Relaxed structures from a DFT study of Ni on Si's site at the C core of the basal 30° Shockley partial in SiC (P63mc)

They can include metastable forms and reference structures, such as a clean host or a free molecule. Learned potentials proposed many of the starting structures, and made any amorphous part.

The defect in the dipole's cell (C448NiSi447, charge -1, net moment 1 μB), relaxed in r2SCAN:
896
Lattice="19.1785 -20.1684 -0.681 18.2296 20.1684 0.7312 0 0 12.3107" pbc="T T T"
Si 11.844 0.235 0.038
Si 20.816 -2.199 0.129
C 15.373 -0.338 0.066
C 17.269 -17.957 0.193
Si 20.834 -17.332 0.197
C 20.884 -15.441 0.25
C 20.898 -5.354 0.241
Si 19.105 -4.729 0.228
C 19.054 -2.835 0.155
C 24.433 -2.8 0.183
Si 15.484 -2.224 0.192
Si 26.208 -2.137 0.195
C 15.551 -15.435 0.286
Si 19.112 -14.809 0.261
C 19.139 -12.913 0.292
C 24.499 -12.924 0.313
Si 15.584 -12.288 0.326
Si 20.924 -12.289 0.292
C 15.593 -10.406 0.327
C 20.931 -10.398 0.303
Si 17.369 -9.773 0.303
Si 22.713 -9.762 0.323
C 17.364 -7.882 0.285
C 22.706 -7.86 0.316
Si 15.584 -7.264 0.301
Si 20.918 -7.243 0.283
C 15.567 -5.384 0.275
Si 13.785 -4.767 0.325
Si 24.474 -4.696 0.276
C 13.75 -2.89 0.299
C 13.805 -12.905 0.366
C 10.257 -10.391 0.432
C 26.287 -10.402 0.382
Si 12.037 -9.774 0.38
Si 28.071 -9.769 0.447
C 12.034 -7.896 0.362
Si 10.254 -7.286 0.427
Si 26.285 -7.211 0.39
C 10.249 -5.42 0.439
C 26.281 -5.299 0.357
Si 10.249 -2.337 0.389
C 28.067 -7.855 0.475
Si 8.479 -4.786 0.511
Si 29.896 -4.7 0.542
C 31.674 -5.351 0.596
C 8.48 -2.914 0.56
C 29.941 -2.802 0.603
Si 8.652 0.242 0.64
C 3.221 -2.843 0.673
Si 5.001 -2.218 0.661
Si 31.754 -2.192 0.69
C 5.069 -0.324 0.761
C 31.88 -0.297 0.837
Si 3.324 0.314 0.784
Si 35.422 0.321 0.839
Si 30.142 0.344 0.91
C 3.422 2.205 0.876
Si 7.049 2.789 0.939
C 8.839 2.116 0.991
C 30.202 2.242 1.025
Si 33.739 2.845 0.962
C 7.086 4.688 0.995
Si 5.302 5.339 0.964
Si 7.111 7.86 1.038
Si 28.479 2.972 1.142
Si 10.695 5.291 1.113
Si 32.016 5.374 1.07
C 10.688 7.21 1.119
C 12.492 4.675 1.242
C 28.49 4.827 1.164
Si 26.709 5.421 1.24
C 26.708 7.298 1.233
Si 12.471 7.846 1.195
Si 28.487 7.905 1.175
C 12.464 9.751 1.21
Si 24.927 10.402 1.231
C 24.93 12.282 1.23
Si 12.473 12.921 1.246
C 24.998 2.253 1.313
Si 12.513 2.77 1.326
C 17.862 4.723 1.348
C 23.182 4.753 1.319
Si 16.07 5.34 1.312
Si 21.402 5.372 1.338
C 16.05 7.241 1.274
C 21.384 7.265 1.306
Si 17.825 7.872 1.298
Si 23.153 7.898 1.284
C 17.817 9.764 1.29
C 23.15 9.777 1.268
Si 14.248 10.386 1.257
Si 19.596 10.398 1.292
C 14.253 12.289 1.28
C 19.604 12.292 1.302
Si 17.828 12.914 1.309
Si 23.161 12.911 1.275
C 17.854 14.804 1.342
C 23.176 14.793 1.308
Si 16.083 15.437 1.34
Si 21.413 15.433 1.343
Si 25.073 0.353 1.434
C 14.334 2.182 1.407
C 19.703 2.215 1.42
Si 17.909 2.832 1.414
Si 23.222 2.865 1.368
C 16.133 17.333 1.402
Si 17.924 17.964 1.42
C 23.343 -0.297 1.522
Si 19.801 0.319 1.525
C 18.003 19.859 1.499
C 18.054 -0.323 1.561
Si 14.441 0.288 1.587
C 19.929 -17.959 1.722
Si 18.166 -17.329 1.74
C 16.397 -2.849 1.731
C 21.732 -2.823 1.691
Si 18.148 -2.21 1.681
Si 23.501 -2.181 1.686
C 12.663 -0.36 1.7
C 18.213 -15.439 1.794
Si 16.445 -14.805 1.825
Si 21.791 -14.814 1.798
C 21.817 -12.915 1.829
Si 18.251 -12.29 1.836
Si 23.605 -12.293 1.85
C 18.26 -10.403 1.841
Si 20.038 -9.767 1.838
C 20.031 -7.872 1.824
Si 18.248 -7.253 1.817
C 18.228 -5.367 1.78
C 23.583 -5.334 1.818
Si 16.442 -4.74 1.794
Si 21.782 -4.717 1.774
C 27.208 -2.721 1.815
Si 12.832 -2.239 1.82
C 16.47 -12.914 1.856
Si 12.923 -12.275 1.916
C 12.928 -10.399 1.91
C 23.609 -10.395 1.868
Si 14.703 -9.772 1.87
Si 25.393 -9.759 1.912
C 14.696 -7.885 1.85
C 25.388 -7.847 1.918
Si 12.914 -7.27 1.891
Si 23.598 -7.23 1.86
C 12.897 -5.391 1.879
Si 27.192 -4.654 1.902
Si 9.364 -9.774 1.981
C 9.362 -7.901 1.972
Si 7.59 -7.276 2.032
Si 28.966 -7.225 2.031
C 28.976 -5.318 2.05
Si 11.118 -4.766 1.962
C 11.074 -2.852 1.985
C 7.598 -5.403 2.06
Si 5.84 -4.748 2.116
Si 7.663 -2.259 2.138
Si 29.052 -2.16 2.143
Si 32.582 -4.723 2.159
C 5.873 -2.856 2.177
C 32.633 -2.826 2.228
Si 2.35 -2.207 2.223
C 7.806 -0.367 2.228
Si 34.433 -2.202 2.268
C 2.418 -0.312 2.301
Si 0.667 0.319 2.321
Si 6.019 0.289 2.293
Si 27.635 0.55 2.346
C 34.521 -0.306 2.367
Si 32.763 0.329 2.403
C 6.12 2.178 2.447
Si 4.342 2.821 2.432
C 29.274 -0.293 2.455
C 32.844 2.219 2.496
C 4.391 4.715 2.488
Si 9.779 2.724 2.614
Si 31.092 2.861 2.567
C 9.788 4.647 2.62
C 31.124 4.75 2.615
Si 8 5.309 2.557
C 8.006 7.223 2.582
Si 9.792 7.848 2.647
C 27.619 2.369 2.705
Si 29.369 5.419 2.695
C 13.374 7.229 2.749
C 29.376 7.295 2.706
C 9.786 9.756 2.675
Si 11.569 10.39 2.74
Si 25.851 2.918 2.823
C 25.827 4.791 2.797
Si 13.391 5.323 2.782
Si 24.053 5.397 2.843
C 18.72 7.254 2.843
C 24.042 7.282 2.82
Si 15.152 7.861 2.801
Si 20.492 7.884 2.843
Si 25.816 7.904 2.778
C 15.144 9.757 2.802
C 20.486 9.771 2.829
C 25.815 9.778 2.763
Si 16.925 10.392 2.826
Si 22.262 10.403 2.812
C 11.57 12.3 2.769
C 16.933 12.29 2.842
C 22.269 12.292 2.816
Si 15.153 12.913 2.829
Si 20.497 12.915 2.842
C 11.603 2.132 2.877
C 22.356 2.23 2.925
Si 15.233 2.818 2.933
Si 20.574 2.847 2.945
C 15.189 4.711 2.853
C 20.526 4.736 2.887
Si 18.742 5.358 2.88
C 15.179 14.807 2.862
C 20.519 14.802 2.875
Si 18.751 15.436 2.891
C 18.796 17.33 2.95
C 26.055 -0.247 2.988
Si 22.445 0.335 3.04
C 17.037 2.205 2.964
C 15.408 -0.337 3.118
C 20.701 -0.311 3.083
Si 17.148 0.308 3.077
C 19.053 -2.835 3.235
Si 20.814 -2.198 3.209
C 17.269 -17.957 3.27
Si 20.835 -17.332 3.273
C 20.885 -15.441 3.327
Si 19.112 -14.809 3.338
C 15.566 -5.379 3.349
C 20.897 -5.354 3.32
Si 19.105 -4.728 3.307
C 13.748 -2.872 3.344
C 24.449 -2.787 3.259
Si 15.493 -2.223 3.257
Si 26.236 -2.117 3.278
Si 11.796 0.25 3.291
C 15.552 -15.435 3.364
C 13.806 -12.905 3.444
C 19.139 -12.914 3.369
C 24.498 -12.922 3.391
Si 15.584 -12.288 3.403
Si 20.924 -12.289 3.369
C 15.593 -10.405 3.403
C 20.931 -10.398 3.38
Si 17.369 -9.772 3.38
Si 22.713 -9.763 3.4
C 12.034 -7.896 3.442
C 17.363 -7.881 3.362
C 22.706 -7.862 3.394
Si 15.583 -7.261 3.379
Si 20.918 -7.244 3.362
C 26.283 -5.298 3.433
Si 13.785 -4.758 3.393
Si 24.479 -4.689 3.354
C 10.256 -10.39 3.511
C 26.287 -10.402 3.459
Si 12.037 -9.774 3.457
Si 28.071 -9.768 3.525
Si 10.254 -7.286 3.497
Si 26.285 -7.211 3.467
C 10.249 -5.42 3.509
C 28.067 -7.854 3.551
Si 8.48 -4.789 3.599
Si 29.894 -4.701 3.625
Si 10.235 -2.317 3.62
C 31.673 -5.351 3.674
C 8.476 -2.917 3.665
C 3.221 -2.843 3.746
C 29.937 -2.804 3.693
Si 5.002 -2.219 3.733
Si 31.749 -2.188 3.775
C 5.079 -0.325 3.808
Si 3.329 0.313 3.843
C 31.86 -0.294 3.934
Si 8.595 0.262 3.859
Si 35.424 0.321 3.918
Si 30.102 0.352 4.005
C 3.424 2.204 3.95
Si 7.036 2.803 4.023
Si 33.739 2.846 4.039
Si 5.299 5.344 4.042
C 8.809 2.141 4.082
C 30.204 2.24 4.11
C 7.079 4.698 4.073
Si 32.017 5.375 4.148
Si 7.111 7.861 4.116
C 10.221 -0.505 4.169
Si 28.474 2.928 4.229
C 28.485 4.803 4.245
Si 10.699 5.296 4.189
C 10.689 7.214 4.194
C 12.502 4.691 4.312
Si 26.711 5.416 4.319
C 26.709 7.295 4.311
Si 12.473 7.851 4.274
Si 28.486 7.907 4.253
C 12.464 9.754 4.288
C 23.15 9.777 4.345
Si 14.249 10.387 4.335
Si 24.927 10.402 4.31
C 24.93 12.282 4.309
Si 12.473 12.921 4.323
C 24.998 2.262 4.388
Si 12.534 2.795 4.404
Si 23.222 2.866 4.443
C 17.864 4.725 4.426
C 23.181 4.754 4.396
Si 16.073 5.346 4.392
Si 21.402 5.373 4.415
C 16.051 7.245 4.352
C 21.383 7.265 4.384
Si 17.826 7.874 4.376
Si 23.152 7.897 4.361
C 17.818 9.765 4.367
Si 19.597 10.399 4.37
C 14.254 12.29 4.358
C 19.605 12.293 4.38
Si 17.829 12.914 4.387
Si 23.161 12.911 4.352
C 17.854 14.804 4.42
C 23.176 14.793 4.384
Si 16.083 15.437 4.417
Si 21.413 15.433 4.419
Si 25.112 0.37 4.495
C 14.359 2.192 4.478
C 19.706 2.216 4.499
Si 17.913 2.834 4.494
C 16.134 17.333 4.479
Si 17.925 17.964 4.499
C 18.052 -0.32 4.641
C 23.363 -0.288 4.583
Si 14.541 0.296 4.65
Si 19.8 0.32 4.605
C 18.003 19.859 4.579
C 12.851 -0.364 4.737
C 19.932 -17.96 4.8
Si 18.167 -17.33 4.818
C 16.389 -2.844 4.809
C 21.735 -2.819 4.767
Si 18.145 -2.208 4.76
Si 23.505 -2.173 4.759
C 18.214 -15.44 4.872
Si 16.445 -14.806 4.903
Si 21.788 -14.81 4.876
C 16.469 -12.913 4.934
C 21.815 -12.913 4.906
Si 18.251 -12.289 4.913
Si 23.605 -12.293 4.928
C 18.259 -10.402 4.919
C 23.609 -10.395 4.946
Si 14.707 -9.776 4.947
Si 20.038 -9.767 4.916
C 14.706 -7.894 4.928
C 20.03 -7.872 4.902
Si 18.246 -7.251 4.895
Si 23.598 -7.229 4.936
C 18.224 -5.365 4.858
C 23.584 -5.334 4.892
Si 16.437 -4.735 4.873
Si 21.784 -4.715 4.85
C 27.198 -2.731 4.896
Si 12.881 -2.252 4.892
Si 12.924 -12.274 4.994
C 12.929 -10.398 4.988
Si 25.394 -9.759 4.989
C 25.388 -7.846 4.995
Si 12.931 -7.282 4.968
C 12.93 -5.418 4.954
Si 11.158 -4.831 5.034
Si 27.189 -4.658 4.98
C 11.173 -3.004 5.043
Si 9.366 -9.768 5.06
C 9.366 -7.889 5.052
Si 7.59 -7.274 5.111
Si 28.965 -7.226 5.11
C 7.593 -5.402 5.14
C 28.974 -5.322 5.128
Si 5.833 -4.752 5.194
Si 32.584 -4.725 5.236
Si 7.61 -2.246 5.218
Si 29.023 -2.148 5.222
C 5.848 -2.867 5.256
C 32.638 -2.828 5.304
Si 2.358 -2.207 5.301
Si 34.435 -2.202 5.345
C 7.62 -0.354 5.318
C 2.439 -0.312 5.379
C 34.527 -0.307 5.443
Si 0.677 0.318 5.399
Si 5.934 0.306 5.381
C 29.162 -0.263 5.516
Si 32.774 0.33 5.472
C 6.097 2.192 5.525
Si 4.333 2.833 5.511
C 32.848 2.22 5.574
Si 31.096 2.863 5.641
C 4.385 4.723 5.565
Si 8.002 5.311 5.634
Si 9.802 2.741 5.679
C 9.794 4.657 5.694
C 31.126 4.751 5.692
C 8.006 7.225 5.66
Si 9.793 7.849 5.726
C 27.59 2.373 5.778
Si 29.371 5.421 5.764
C 13.374 7.234 5.827
C 29.377 7.296 5.78
C 9.786 9.757 5.753
C 25.816 9.78 5.84
Si 11.57 10.391 5.819
C 11.57 12.3 5.847
C 10.26 -0.502 5.909
C 11.637 2.161 5.922
Si 25.836 2.929 5.898
C 15.19 4.717 5.933
C 25.821 4.798 5.877
Si 13.391 5.329 5.864
Si 24.049 5.401 5.92
C 18.72 7.255 5.922
C 24.041 7.285 5.898
Si 15.152 7.863 5.88
Si 20.492 7.884 5.921
Si 25.817 7.906 5.855
C 15.144 9.759 5.88
C 20.486 9.771 5.907
Si 16.925 10.393 5.904
Si 22.263 10.404 5.89
C 16.933 12.29 5.92
C 22.27 12.293 5.895
Si 15.154 12.913 5.907
Si 20.498 12.916 5.921
C 15.18 14.806 5.94
C 25.948 -0.284 6.044
C 17.04 2.209 6.044
C 22.36 2.231 6.004
Si 15.234 2.825 6.016
Si 20.576 2.847 6.024
C 20.527 4.736 5.965
Si 18.742 5.359 5.96
C 20.52 14.803 5.954
Si 18.753 15.437 5.969
C 18.8 17.332 6.028
Si 22.456 0.336 6.11
Si 27.589 0.554 6.141
C 15.424 -0.325 6.217
C 20.709 -0.31 6.16
Si 11.897 0.277 6.21
Si 17.156 0.313 6.17
C 17.269 -17.957 6.348
C 19.054 -2.833 6.311
C 24.433 -2.799 6.338
Si 15.494 -2.21 6.346
Si 20.817 -2.198 6.285
Si 20.835 -17.332 6.353
C 15.551 -15.435 6.442
C 20.885 -15.441 6.405
Si 19.113 -14.809 6.416
C 19.14 -12.913 6.447
Si 20.924 -12.289 6.447
C 17.362 -7.879 6.441
Si 20.918 -7.243 6.438
C 15.564 -5.375 6.429
C 20.898 -5.353 6.396
Si 19.105 -4.727 6.384
Si 24.473 -4.695 6.432
C 13.748 -2.856 6.441
Si 26.208 -2.137 6.35
C 13.805 -12.904 6.522
C 24.499 -12.924 6.468
Si 15.584 -12.287 6.482
C 15.592 -10.404 6.483
C 20.932 -10.397 6.458
C 26.286 -10.4 6.537
Si 12.037 -9.772 6.536
Si 17.368 -9.771 6.459
Si 22.713 -9.761 6.478
C 12.034 -7.891 6.518
C 22.706 -7.86 6.471
Si 15.582 -7.257 6.457
Si 26.285 -7.211 6.546
C 26.281 -5.299 6.512
Si 13.783 -4.743 6.476
Si 10.264 -2.298 6.516
C 10.257 -10.39 6.588
Si 28.071 -9.768 6.603
C 28.067 -7.855 6.63
Si 10.256 -7.277 6.584
C 10.255 -5.404 6.594
Si 8.486 -4.774 6.665
Si 29.896 -4.699 6.698
C 8.496 -2.898 6.71
C 31.674 -5.351 6.751
C 3.225 -2.842 6.829
C 29.941 -2.802 6.758
Si 5.007 -2.217 6.819
Si 31.754 -2.192 6.845
Si 8.686 0.257 6.765
C 5.082 -0.324 6.92
Si 3.332 0.314 6.941
C 31.88 -0.298 6.993
Si 35.422 0.321 6.995
C 3.424 2.204 7.031
Si 30.142 0.344 7.066
C 8.837 2.126 7.133
Si 7.051 2.791 7.09
Si 33.739 2.845 7.118
C 7.085 4.691 7.148
Si 5.302 5.34 7.119
C 30.202 2.242 7.181
Si 32.017 5.375 7.226
Si 7.11 7.862 7.193
Si 28.479 2.972 7.297
C 28.49 4.827 7.319
Si 10.696 5.297 7.271
C 10.687 7.216 7.273
Si 28.487 7.906 7.33
C 12.497 4.696 7.389
Si 26.709 5.421 7.396
C 16.051 7.245 7.432
C 26.708 7.298 7.388
Si 12.472 7.849 7.354
Si 23.153 7.898 7.439
C 12.464 9.753 7.366
C 17.818 9.765 7.445
C 23.15 9.778 7.424
Si 14.248 10.387 7.413
Si 19.596 10.399 7.448
Si 24.927 10.402 7.388
C 14.254 12.29 7.436
C 24.93 12.284 7.388
Si 12.473 12.921 7.401
Si 23.161 12.912 7.432
C 24.998 2.253 7.469
Si 12.511 2.789 7.482
Si 23.221 2.865 7.524
C 17.864 4.726 7.506
C 23.181 4.753 7.475
Si 16.071 5.346 7.474
Si 21.402 5.372 7.494
C 21.383 7.265 7.462
Si 17.825 7.874 7.455
C 19.604 12.293 7.458
Si 17.828 12.914 7.465
C 17.854 14.805 7.497
C 23.178 14.795 7.466
Si 16.083 15.437 7.495
Si 21.414 15.433 7.499
Si 25.072 0.353 7.59
C 14.346 2.204 7.553
C 19.706 2.216 7.577
Si 17.913 2.835 7.574
C 16.133 17.333 7.557
Si 17.924 17.964 7.576
C 18.061 -0.32 7.723
C 23.343 -0.297 7.679
Si 14.466 0.309 7.722
Si 19.805 0.321 7.685
C 18.002 19.859 7.655
C 21.731 -2.822 7.848
Si 18.149 -2.208 7.838
Si 23.5 -2.181 7.842
C 12.746 -0.309 7.787
C 19.93 -17.959 7.877
Si 18.166 -17.329 7.896
C 18.214 -15.44 7.949
C 18.227 -5.365 7.935
Si 16.441 -4.736 7.949
Si 21.782 -4.717 7.929
C 16.397 -2.847 7.886
Si 16.446 -14.805 7.98
Si 21.792 -14.814 7.953
C 16.47 -12.913 8.011
C 21.817 -12.915 7.984
Si 18.251 -12.289 7.991
Si 23.605 -12.292 8.005
C 18.26 -10.402 7.996
C 23.609 -10.394 8.023
Si 14.702 -9.769 8.025
Si 20.038 -9.767 7.994
C 14.694 -7.88 8.005
C 20.031 -7.872 7.979
Si 12.913 -7.259 8.044
Si 18.247 -7.251 7.972
Si 23.597 -7.229 8.015
C 12.895 -5.376 8.029
C 23.582 -5.334 7.973
C 27.208 -2.721 7.97
Si 12.84 -2.17 7.983
Si 12.923 -12.274 8.071
C 12.928 -10.398 8.065
Si 9.365 -9.771 8.135
Si 25.393 -9.759 8.067
C 9.364 -7.896 8.125
C 25.388 -7.846 8.074
Si 11.121 -4.733 8.117
Si 27.192 -4.654 8.058
C 11.079 -2.799 8.134
Si 7.593 -7.268 8.187
Si 28.966 -7.225 8.187
C 7.604 -5.392 8.215
C 28.976 -5.318 8.205
Si 5.846 -4.743 8.271
Si 32.582 -4.723 8.315
C 5.888 -2.849 8.333
Si 7.685 -2.246 8.295
Si 29.052 -2.16 8.299
C 32.633 -2.826 8.383
Si 2.352 -2.207 8.378
Si 34.433 -2.202 8.423
C 7.856 -0.356 8.382
Si 6.044 0.292 8.449
C 2.421 -0.312 8.455
C 34.521 -0.306 8.523
Si 0.669 0.319 8.475
Si 27.635 0.55 8.502
C 29.274 -0.293 8.61
Si 32.763 0.329 8.558
C 6.126 2.18 8.601
Si 4.346 2.821 8.587
C 4.392 4.715 8.643
C 32.844 2.219 8.652
Si 31.092 2.861 8.722
Si 7.998 5.314 8.711
C 8.003 7.228 8.737
Si 9.784 2.725 8.754
C 9.777 4.657 8.771
C 31.124 4.75 8.771
Si 9.791 7.847 8.804
C 9.786 9.756 8.831
C 27.619 2.369 8.86
Si 13.385 5.317 8.942
Si 29.369 5.419 8.85
C 13.373 7.227 8.908
C 29.376 7.296 8.861
Si 25.817 7.905 8.934
C 25.816 9.779 8.918
Si 11.569 10.39 8.897
C 11.57 12.3 8.925
C 11.569 2.167 8.964
Si 25.851 2.918 8.979
C 15.187 4.711 9.013
C 20.526 4.736 9.044
C 25.827 4.792 8.953
Si 18.741 5.359 9.038
Si 24.053 5.398 8.998
C 18.72 7.255 9
C 24.043 7.283 8.976
Si 15.15 7.86 8.959
Si 20.492 7.884 8.999
C 15.143 9.757 8.958
C 20.486 9.771 8.985
Si 16.924 10.392 8.982
Si 22.262 10.404 8.967
C 16.932 12.29 8.998
C 22.269 12.292 8.972
Si 15.153 12.913 8.985
Si 20.497 12.916 8.998
C 15.179 14.807 9.018
C 20.519 14.803 9.031
Si 18.752 15.436 9.047
C 26.054 -0.247 9.143
C 17.033 2.205 9.121
C 22.356 2.23 9.082
Si 15.225 2.815 9.089
Si 20.573 2.847 9.103
C 18.797 17.33 9.105
C 20.7 -0.311 9.244
Si 17.14 0.308 9.237
Si 22.444 0.335 9.198
C 15.402 -0.339 9.27
C 17.269 -17.957 9.425
Si 20.836 -17.332 9.428
C 19.052 -2.834 9.392
C 24.449 -2.787 9.414
Si 15.487 -2.222 9.412
Si 20.813 -2.198 9.366
Si 26.236 -2.117 9.434
Ni 11.699 0.177 9.425
C 15.552 -15.435 9.519
C 20.886 -15.441 9.482
Si 19.113 -14.809 9.493
C 19.14 -12.914 9.524
C 24.496 -12.92 9.546
Si 20.924 -12.289 9.524
C 20.931 -10.398 9.535
Si 17.369 -9.772 9.535
C 17.363 -7.881 9.517
C 22.706 -7.861 9.55
Si 15.583 -7.26 9.534
Si 20.918 -7.243 9.517
C 15.565 -5.378 9.504
C 20.897 -5.354 9.475
Si 13.784 -4.752 9.543
Si 19.104 -4.728 9.463
Si 24.479 -4.689 9.509
C 13.745 -2.872 9.497
C 13.806 -12.904 9.599
Si 15.584 -12.288 9.558
C 15.592 -10.405 9.557
C 26.286 -10.401 9.616
Si 12.037 -9.772 9.611
Si 22.713 -9.762 9.556
C 12.034 -7.893 9.594
Si 10.255 -7.28 9.648
Si 26.285 -7.211 9.622
C 26.283 -5.299 9.588
C 10.257 -10.389 9.665
Si 28.071 -9.769 9.68
C 28.067 -7.855 9.707
C 10.253 -5.412 9.658
C 31.673 -5.351 9.829
Si 8.489 -4.774 9.754
Si 29.894 -4.701 9.78
C 8.495 -2.897 9.825
C 29.937 -2.804 9.848
Si 10.263 -2.266 9.804
C 3.225 -2.842 9.9
Si 5.008 -2.216 9.886
Si 31.749 -2.188 9.93
C 5.086 -0.322 9.958
Si 3.333 0.314 9.995
Si 8.619 0.287 10.043
C 31.86 -0.294 10.089
Si 35.424 0.321 10.073
C 3.427 2.204 10.105
Si 30.102 0.352 10.161
C 8.807 2.158 10.236
Si 7.037 2.809 10.178
Si 33.739 2.846 10.194
C 7.076 4.702 10.229
Si 5.298 5.346 10.198
C 30.204 2.24 10.265
Si 10.697 5.285 10.34
Si 32.018 5.375 10.303
C 10.688 7.209 10.35
Si 7.11 7.862 10.271
Si 28.474 2.928 10.384
C 28.485 4.803 10.4
Si 12.47 7.845 10.43
Si 28.486 7.908 10.408
C 12.464 9.751 10.444
C 10.208 -0.484 10.526
C 24.998 2.262 10.543
Si 12.495 2.725 10.517
C 12.492 4.661 10.463
Si 16.069 5.341 10.55
Si 26.711 5.416 10.474
C 16.05 7.242 10.509
C 21.384 7.265 10.539
C 26.709 7.295 10.466
Si 17.824 7.872 10.532
Si 23.153 7.898 10.516
C 17.817 9.764 10.523
C 23.15 9.778 10.5
Si 14.247 10.386 10.491
Si 19.596 10.398 10.525
Si 24.927 10.403 10.464
C 14.253 12.289 10.513
C 19.604 12.292 10.535
C 24.931 12.284 10.462
Si 12.472 12.921 10.479
Si 17.828 12.914 10.543
Si 23.161 12.913 10.506
C 23.178 14.796 10.537
C 14.333 2.169 10.624
Si 23.222 2.866 10.599
C 17.861 4.723 10.584
C 23.181 4.754 10.552
Si 21.402 5.373 10.571
C 17.854 14.804 10.575
Si 16.083 15.437 10.573
Si 21.414 15.434 10.574
C 16.134 17.333 10.634
C 23.364 -0.288 10.739
Si 25.112 0.37 10.651
C 19.701 2.215 10.656
Si 17.907 2.831 10.651
Si 17.925 17.964 10.654
C 18.003 19.859 10.733
C 18.039 -0.323 10.803
Si 14.474 0.271 10.773
Si 19.792 0.319 10.764
C 21.735 -2.82 10.922
Si 18.14 -2.21 10.916
Si 23.505 -2.173 10.914
C 12.811 -0.457 10.946
C 19.932 -17.96 10.954
Si 18.167 -17.33 10.973
C 18.214 -15.44 11.027
Si 21.788 -14.81 11.032
Si 18.246 -7.252 11.05
C 18.224 -5.366 11.014
C 23.584 -5.334 11.047
Si 16.435 -4.738 11.028
Si 21.784 -4.716 11.006
C 16.384 -2.846 10.966
Si 16.445 -14.806 11.058
C 16.469 -12.913 11.089
C 21.815 -12.912 11.062
Si 12.924 -12.274 11.148
Si 18.251 -12.29 11.068
Si 23.605 -12.292 11.084
C 12.928 -10.398 11.142
C 18.259 -10.403 11.073
C 23.609 -10.394 11.102
Si 14.707 -9.777 11.102
Si 20.038 -9.768 11.071
Si 25.393 -9.759 11.145
C 14.707 -7.896 11.082
C 20.03 -7.872 11.057
Si 12.931 -7.285 11.121
Si 23.598 -7.229 11.091
C 12.93 -5.422 11.108
Si 27.189 -4.658 11.136
C 27.199 -2.731 11.051
Si 12.874 -2.293 11.062
Si 9.366 -9.768 11.213
C 9.366 -7.89 11.203
C 25.388 -7.846 11.151
Si 11.153 -4.839 11.19
C 11.165 -3.021 11.217
Si 7.591 -7.272 11.263
Si 28.965 -7.226 11.265
C 7.594 -5.401 11.29
C 28.974 -5.322 11.284
Si 5.834 -4.75 11.348
Si 32.584 -4.725 11.391
C 5.849 -2.865 11.41
Si 7.612 -2.24 11.374
Si 29.023 -2.148 11.378
C 32.638 -2.829 11.459
Si 2.358 -2.207 11.455
Si 34.435 -2.202 11.5
C 2.438 -0.312 11.53
C 7.609 -0.347 11.483
Si 5.928 0.31 11.537
C 34.527 -0.307 11.597
Si 0.676 0.318 11.552
Si 32.774 0.33 11.627
C 29.162 -0.263 11.671
C 6.097 2.195 11.682
C 32.848 2.22 11.729
Si 4.333 2.834 11.667
C 4.384 4.724 11.721
Si 9.798 2.731 11.835
Si 31.096 2.863 11.796
C 31.126 4.751 11.847
Si 8.002 5.309 11.788
C 8.006 7.224 11.815
C 27.591 2.373 11.933
C 9.793 4.65 11.853
Si 29.371 5.421 11.919
C 29.377 7.297 11.935
Si 9.793 7.845 11.88
C 9.786 9.755 11.909
C 25.821 4.798 12.032
Si 13.381 5.304 12.011
C 13.37 7.218 11.983
Si 15.148 7.857 12.035
Si 25.817 7.906 12.01
C 15.142 9.755 12.035
C 25.816 9.78 11.995
Si 11.569 10.389 11.974
Si 22.263 10.404 12.044
C 11.569 12.299 12.003
C 22.27 12.293 12.049
C 11.624 2.13 12.09
Si 25.836 2.929 12.053
C 15.182 4.701 12.087
C 20.527 4.735 12.12
Si 18.742 5.358 12.114
Si 24.05 5.401 12.076
C 18.721 7.254 12.077
C 24.042 7.285 12.053
Si 20.492 7.884 12.076
C 20.486 9.771 12.062
Si 16.923 10.39 12.059
C 16.932 12.289 12.075
Si 15.153 12.913 12.062
Si 20.497 12.916 12.075
C 15.18 14.806 12.095
C 20.52 14.803 12.108
Si 18.753 15.437 12.124
C 10.209 -0.542 12.168
C 25.948 -0.284 12.199
C 17.025 2.201 12.199
C 22.359 2.23 12.159
Si 15.214 2.804 12.161
Si 20.575 2.846 12.178
C 18.8 17.332 12.182
C 20.707 -0.312 12.314
Si 17.125 0.306 12.325
Si 22.455 0.335 12.265
Si 27.59 0.554 12.296
